Relaxed structures: SrAg6As2

Hydrostatic pressure was applied to SrAg6As2. The atoms and the lattice relaxed at each pressure.

SrAg6As2 (P4/mmm), relaxed in PBEsol (VASP):
{"group": "P4/mmm", "cell": {"a": 4.2, "c": 9.837}, "sites": [["Ag", "1b", 0, 0, 0.5], ["Ag", "1d", 0.5, 0.5, 0.5], ["Ag", "4i", 0, 0.5, 0.3024], ["As", "2h", 0.5, 0.5, 0.136], ["Sr", "1a", 0, 0, 0]]}

SrAg6As2 (P4/mmm), relaxed in OFR2 (VASP):
{"group": "P4/mmm", "cell": {"a": 4.198, "c": 9.929}, "sites": [["Ag", "1b", 0, 0, 0.5], ["Ag", "1d", 0.5, 0.5, 0.5], ["Ag", "4i", 0, 0.5, 0.3032], ["As", "2h", 0.5, 0.5, 0.1357], ["Sr", "1a", 0, 0, 0]]}

SrAg6As2 (P4/mmm), at 3 GPa, relaxed in r2SCAN (VASP):
{"group": "P4/mmm", "cell": {"a": 4.188, "c": 9.93}, "sites": [["Ag", "1b", 0, 0, 0.5], ["Ag", "1d", 0.5, 0.5, 0.5], ["Ag", "4i", 0, 0.5, 0.3016], ["As", "2h", 0.5, 0.5, 0.134], ["Sr", "1a", 0, 0, 0]]}

SrAg6As2 (P4/mmm), at 3 GPa, relaxed in PBEsol (VASP):
{"group": "P4/mmm", "cell": {"a": 4.147, "c": 9.766}, "sites": [["Ag", "1b", 0, 0, 0.5], ["Ag", "1d", 0.5, 0.5, 0.5], ["Ag", "4i", 0, 0.5, 0.3012], ["As", "2h", 0.5, 0.5, 0.134], ["Sr", "1a", 0, 0, 0]]}

SrAg6As2 (P4/mmm), at 3 GPa, relaxed in OFR2 (VASP):
{"group": "P4/mmm", "cell": {"a": 4.146, "c": 9.847}, "sites": [["Ag", "1b", 0, 0, 0.5], ["Ag", "1d", 0.5, 0.5, 0.5], ["Ag", "4i", 0, 0.5, 0.302], ["As", "2h", 0.5, 0.5, 0.1337], ["Sr", "1a", 0, 0, 0]]}

SrAg6As2 (P4/mmm), at 6 GPa, relaxed in r2SCAN (VASP):
{"group": "P4/mmm", "cell": {"a": 4.142, "c": 9.849}, "sites": [["Ag", "1b", 0, 0, 0.5], ["Ag", "1d", 0.5, 0.5, 0.5], ["Ag", "4i", 0, 0.5, 0.3005], ["As", "2h", 0.5, 0.5, 0.1324], ["Sr", "1a", 0, 0, 0]]}

SrAg6As2 (P4/mmm), at 6 GPa, relaxed in PBEsol (VASP):
{"group": "P4/mmm", "cell": {"a": 4.102, "c": 9.704}, "sites": [["Ag", "1b", 0, 0, 0.5], ["Ag", "1d", 0.5, 0.5, 0.5], ["Ag", "4i", 0, 0.5, 0.3002], ["As", "2h", 0.5, 0.5, 0.1326], ["Sr", "1a", 0, 0, 0]]}

SrAg6As2 (P4/mmm), at 6 GPa, relaxed in OFR2 (VASP):
{"group": "P4/mmm", "cell": {"a": 4.103, "c": 9.778}, "sites": [["Ag", "1b", 0, 0, 0.5], ["Ag", "1d", 0.5, 0.5, 0.5], ["Ag", "4i", 0, 0.5, 0.301], ["As", "2h", 0.5, 0.5, 0.1323], ["Sr", "1a", 0, 0, 0]]}

SrAg6As2 (P4/mmm), at 12 GPa, relaxed in r2SCAN (VASP):
{"group": "P4/mmm", "cell": {"a": 4.067, "c": 9.717}, "sites": [["Ag", "1b", 0, 0, 0.5], ["Ag", "1d", 0.5, 0.5, 0.5], ["Ag", "4i", 0, 0.5, 0.2989], ["As", "2h", 0.5, 0.5, 0.1301], ["Sr", "1a", 0, 0, 0]]}

SrAg6As2 (P4/mmm), at 12 GPa, relaxed in PBEsol (VASP):
{"group": "P4/mmm", "cell": {"a": 4.029, "c": 9.596}, "sites": [["Ag", "1b", 0, 0, 0.5], ["Ag", "1d", 0.5, 0.5, 0.5], ["Ag", "4i", 0, 0.5, 0.2986], ["As", "2h", 0.5, 0.5, 0.1304], ["Sr", "1a", 0, 0, 0]]}

SrAg6As2 (P4/mmm), at 12 GPa, relaxed in OFR2 (VASP):
{"group": "P4/mmm", "cell": {"a": 4.032, "c": 9.66}, "sites": [["Ag", "1b", 0, 0, 0.5], ["Ag", "1d", 0.5, 0.5, 0.5], ["Ag", "4i", 0, 0.5, 0.2994], ["As", "2h", 0.5, 0.5, 0.1301], ["Sr", "1a", 0, 0, 0]]}
